Relaxed structures: I4/m Nb5Te4(110) on Pnma GdGaO3(001)

3 cells of Nb5Te4(110) on 2 of GdGaO3(001), with [1-1-3] along [110]; the film is strained by +3.7% and +0.0% in the plane and −1.1% along its normal. The learned potential PET-MAD placed the film on the substrate, for up to three pairs of terminations. DFT then relaxed up to 6 Å on each side of the interface, with the rest of the substrate held and the rest of the film rigid, and the same atoms of each slab alone.

The interface (28 Ga, 28 Gd, 30 Nb, 84 O and 24 Te atoms), relaxed in r2SCAN+rVV10:
194
Lattice="5.5285 7.5784 0 -5.5285 7.5784 0 0 0 44.8" pbc="T T F"
O 1.833 3.613 6.535
O -3.697 7.754 6.539
O 1.831 7.754 6.539
O 1.833 11.192 6.535
O 0.12 5.685 6.953
O 0.12 13.263 6.953
Gd -3.099 5.685 7.343
Gd 2.43 5.686 7.343
Gd -2.604 9.476 7.309
Gd 2.924 9.476 7.309
Ga 0.165 3.82 7.439
Ga -5.364 7.55 7.442
Ga 0.164 7.55 7.442
Ga 0.165 11.398 7.439
O -0.311 1.896 7.623
O -0.311 9.475 7.623
O -1.626 4.176 8.389
O -1.625 7.19 8.39
O 3.904 7.19 8.39
O -1.626 11.754 8.389
O 1.075 4.144 9.099
O -4.451 7.218 9.098
O 1.078 7.218 9.098
O 1.075 11.723 9.099
O -2.99 9.472 9.452
O 2.538 9.472 9.452
Gd -0.375 5.683 9.877
Gd -0.375 13.261 9.877
Ga -2.75 3.797 9.998
Ga -2.749 7.571 9.998
Ga 2.779 7.571 9.998
Ga -2.75 11.376 9.998
Gd 0.343 1.895 10.108
Gd 0.343 9.473 10.108
O -2.554 5.684 10.559
O 2.974 5.684 10.559
O -1.121 3.35 11.054
O -1.12 8.017 11.054
O 4.408 8.017 11.054
O -1.121 10.929 11.054
O 1.659 3.397 11.589
O -3.869 7.97 11.589
O 1.659 7.97 11.589
O 1.659 10.975 11.589
O 0.166 5.684 12.109
O 0.166 13.262 12.109
Gd -2.416 9.473 12.548
Gd 3.112 9.473 12.548
Ga 0 0 12.637
Ga 0 3.789 12.637
Ga 0 7.578 12.637
Ga 0 11.367 12.637
Gd -3.112 5.684 12.725
Gd 2.416 5.684 12.725
O -0.166 1.895 13.164
O -0.166 9.473 13.164
O -1.659 4.181 13.684
O -1.659 7.186 13.684
O 3.869 7.186 13.684
O -1.659 11.76 13.684
O 1.105 4.181 14.232
O -4.423 7.186 14.232
O 1.105 7.186 14.232
O 1.105 11.76 14.232
O -2.93 9.473 14.752
O 2.598 9.473 14.752
Gd -0.348 5.684 15.191
Gd -0.348 13.262 15.191
Ga -2.764 3.789 15.279
Ga 2.764 3.789 15.279
Ga -2.764 7.578 15.279
Ga 2.764 7.578 15.279
Gd 0.348 1.895 15.368
Gd 0.348 9.473 15.368
O -2.598 5.684 15.807
O 2.93 5.684 15.807
O -1.105 3.397 16.327
O -1.105 7.97 16.327
O 4.423 7.97 16.327
O -1.105 10.975 16.327
O 1.659 3.397 16.875
O -3.869 7.97 16.875
O 1.659 7.97 16.875
O 1.659 10.975 16.875
O 0.166 5.684 17.395
O 0.166 13.262 17.395
Gd -2.416 9.473 17.834
Gd 3.112 9.473 17.834
Ga 0 0 17.922
Ga 0 3.789 17.922
Ga 0 7.578 17.922
Ga 0 11.367 17.922
Gd -3.112 5.684 18.01
Gd 2.416 5.684 18.01
O -0.166 1.895 18.449
O -0.166 9.473 18.449
O -1.674 4.2 18.919
O -1.67 11.727 18.94
O -1.656 7.203 18.98
O 3.894 7.18 18.978
O 1.125 4.215 19.48
O 1.112 7.196 19.5
O 1.106 11.768 19.517
O -4.444 7.191 19.581
O 2.612 9.463 20.021
O -3.019 9.452 20.07
Gd -0.329 5.668 20.435
Ga 2.722 3.75 20.514
Ga 2.776 7.576 20.536
Ga 2.769 11.353 20.53
Ga -2.765 7.592 20.562
Gd 0.377 9.441 20.628
Gd -0.327 13.258 20.561
Gd 0.268 1.742 20.777
O 2.923 5.636 21.012
O -2.578 5.694 21.049
O -1.029 3.483 21.38
O -1.122 10.935 21.489
O -1.154 7.965 21.627
O 4.266 7.854 21.724
O 1.578 7.915 22.094
O 1.67 10.91 22.103
O 1.633 3.459 22.248
O -3.819 7.955 22.304
O 0.237 5.717 22.796
O 0.328 13.138 22.815
Ga -0.174 3.799 23.064
Ga -0.055 11.33 23.064
Gd 2.533 5.686 23.156
Gd -2.936 5.758 23.219
Ga -0.027 7.638 23.153
Gd 3.034 9.398 23.198
Gd -2.324 9.545 23.168
O -0.217 1.947 23.529
O -0.015 9.509 23.648
Ga -5.09 7.812 23.838
O -1.822 3.991 23.92
O -1.755 11.581 23.977
O -1.547 7.398 24.362
O 2.558 7.548 24.562
Te 0.554 5.146 26.067
Te -1.211 12.764 26.221
Te -3.195 4.993 26.257
Nb -1.42 7.212 26.489
Nb 2.482 7.261 26.502
Nb -4.896 7.274 26.631
Te -3.116 9.521 26.784
Te -1.257 1.845 26.935
Te 0.53 9.319 26.944
Nb -1.199 4.399 28.134
Nb 2.402 4.45 28.143
Nb 0.471 11.858 28.207
Nb 0.537 6.699 28.626
Nb -3.105 6.649 28.661
Nb 4.258 6.714 28.694
Nb 0.658 1.427 28.987
Nb -1.359 9.032 29.018
Nb 2.393 9.044 29.077
Te 2.415 11.636 30.238
Te 0.575 4.046 30.276
Te -1.315 11.617 30.311
Nb -1.281 6.207 30.783
Nb 2.405 6.207 30.783
Nb 0.562 13.785 30.783
Te -3.124 8.383 31.097
Te 0.562 8.383 31.097
Te 4.247 8.383 31.097
Te -1.281 5.114 33.335
Te 2.405 5.114 33.335
Te 0.562 12.692 33.335
Nb -3.123 7.291 33.647
Nb 0.562 7.291 33.647
Nb 4.248 7.291 33.647
Te 0.563 1.866 34.147
Te -1.28 9.444 34.147
Te 2.406 9.444 34.147
Nb -3.122 4.482 35.432
Nb 0.564 4.482 35.432
Nb -1.279 12.06 35.432
Nb -4.967 6.857 35.724
Nb -1.281 6.857 35.724
Nb 2.405 6.857 35.724
Nb -3.124 9.111 36.289
Nb 0.562 9.111 36.289
Nb 4.248 9.111 36.289
Te -1.28 4.025 37.636
Te 2.406 4.026 37.636
Nb -3.124 6.18 37.637
Nb 0.561 6.18 37.637
Nb 4.247 6.18 37.637
Te 0.563 11.604 37.636
Te -4.967 8.283 38.342
Te -1.281 8.283 38.342
Te 2.404 8.283 38.342

The strained slab of I4/m Nb5Te4(110) alone (30 Nb and 24 Te atoms), relaxed in r2SCAN+rVV10:
54
Lattice="5.5285 7.5784 0 -5.5285 7.5784 0 0 0 25.6" pbc="T T F"
Te -3.099 5.361 6.613
Te 0.585 5.358 6.613
Te -1.258 12.94 6.613
Te -1.258 2.037 7.297
Te -3.1 9.617 7.296
Te 0.585 9.619 7.295
Nb -4.942 7.481 7.352
Nb -1.255 7.482 7.351
Nb 2.425 7.481 7.351
Nb -1.258 4.543 8.644
Nb 2.428 4.544 8.644
Nb 0.585 12.124 8.644
Nb -3.099 6.699 9.271
Nb 0.585 6.697 9.271
Nb 4.27 6.699 9.271
Nb 0.585 1.429 9.5
Nb -1.257 9.007 9.5
Nb 2.427 9.008 9.5
Te 0.585 4.103 10.786
Te -1.257 11.682 10.786
Te 2.428 11.682 10.786
Nb -1.258 6.241 11.368
Nb 2.428 6.242 11.368
Nb 0.585 13.82 11.368
Te -3.101 8.418 11.682
Te 0.585 8.418 11.682
Te 4.271 8.418 11.682
Te -1.258 5.149 13.92
Te 2.428 5.149 13.92
Te 0.585 12.727 13.92
Nb -3.1 7.325 14.232
Nb 0.585 7.325 14.232
Nb 4.271 7.325 14.232
Te 0.586 1.901 14.732
Te -1.257 9.479 14.732
Te 2.429 9.479 14.732
Nb -3.099 4.516 16.017
Nb 0.587 4.516 16.017
Nb -1.256 12.095 16.017
Nb -4.944 6.891 16.309
Nb -1.258 6.891 16.309
Nb 2.428 6.891 16.309
Nb -3.101 9.145 16.875
Nb 0.585 9.145 16.875
Nb 4.271 9.146 16.875
Te -1.256 4.06 18.221
Te 2.429 4.06 18.221
Nb -3.101 6.215 18.222
Nb 0.585 6.215 18.222
Nb 4.27 6.215 18.222
Te 0.586 11.638 18.221
Te -4.944 8.317 18.927
Te -1.258 8.317 18.927
Te 2.428 8.317 18.927
